Relaxed crystal structures

NbHS2 (R3m), relaxed in rev-vdW-DF2:
{"group": "R3m", "cell": {"a": 3.328, "c": 18.77}, "sites": [["Nb", "3a", 0, 0, 0], ["H", "3a", 0, 0, 0.333], ["S", "3a", 0, 0, 0.579], ["S", "3a", 0, 0, 0.7541]]}

TaHS2 (P63/mmc), relaxed in rev-vdW-DF2:
{"group": "P6_3/mmc", "cell": {"a": 3.331, "c": 12.64}, "sites": [["Ta", "2b", 0, 0, 0.25], ["H", "2d", "1/3", "2/3", 0.75], ["S", "4f", "1/3", "2/3", 0.1205]]}

LiNbS2 (P63/mmc), relaxed in rev-vdW-DF2:
{"group": "P6_3/mmc", "cell": {"a": 3.355, "c": 12.844}, "sites": [["Nb", "2b", 0, 0, 0.25], ["Li", "2a", 0, 0, 0], ["S", "4f", "1/3", "2/3", 0.127]]}

NbHS2 (P63/mmc), relaxed in rev-vdW-DF2:
{"group": "P6_3/mmc", "cell": {"a": 3.326, "c": 12.602}, "sites": [["Nb", "2c", "1/3", "2/3", 0.25], ["H", "2b", 0, 0, 0.25], ["S", "4f", "1/3", "2/3", 0.6195]]}

GaBS2 (P3m1), relaxed in rev-vdW-DF2:
{"group": "P3m1", "cell": {"a": 3.302, "c": 7.359}, "sites": [["S", "1b", "1/3", "2/3", 0], ["B", "1a", 0, 0, 0.1083], ["Ga", "1a", 0, 0, 0.3914], ["S", "1c", "2/3", "1/3", 0.5594]]}

GaAlS2 (P3m1), relaxed in rev-vdW-DF2:
{"group": "P3m1", "cell": {"a": 3.606, "c": 7.765}, "sites": [["S", "1b", "1/3", "2/3", 0], ["Al", "1a", 0, 0, 0.1329], ["Ga", "1a", 0, 0, 0.455], ["S", "1c", "2/3", "1/3", 0.5982]]}

KNbS2 (P63/mmc), relaxed in rev-vdW-DF2:
{"group": "P6_3/mmc", "cell": {"a": 3.444, "c": 15.492}, "sites": [["Nb", "2b", 0, 0, 0.25], ["K", "2a", 0, 0, 0], ["S", "4f", "1/3", "2/3", 0.1505]]}
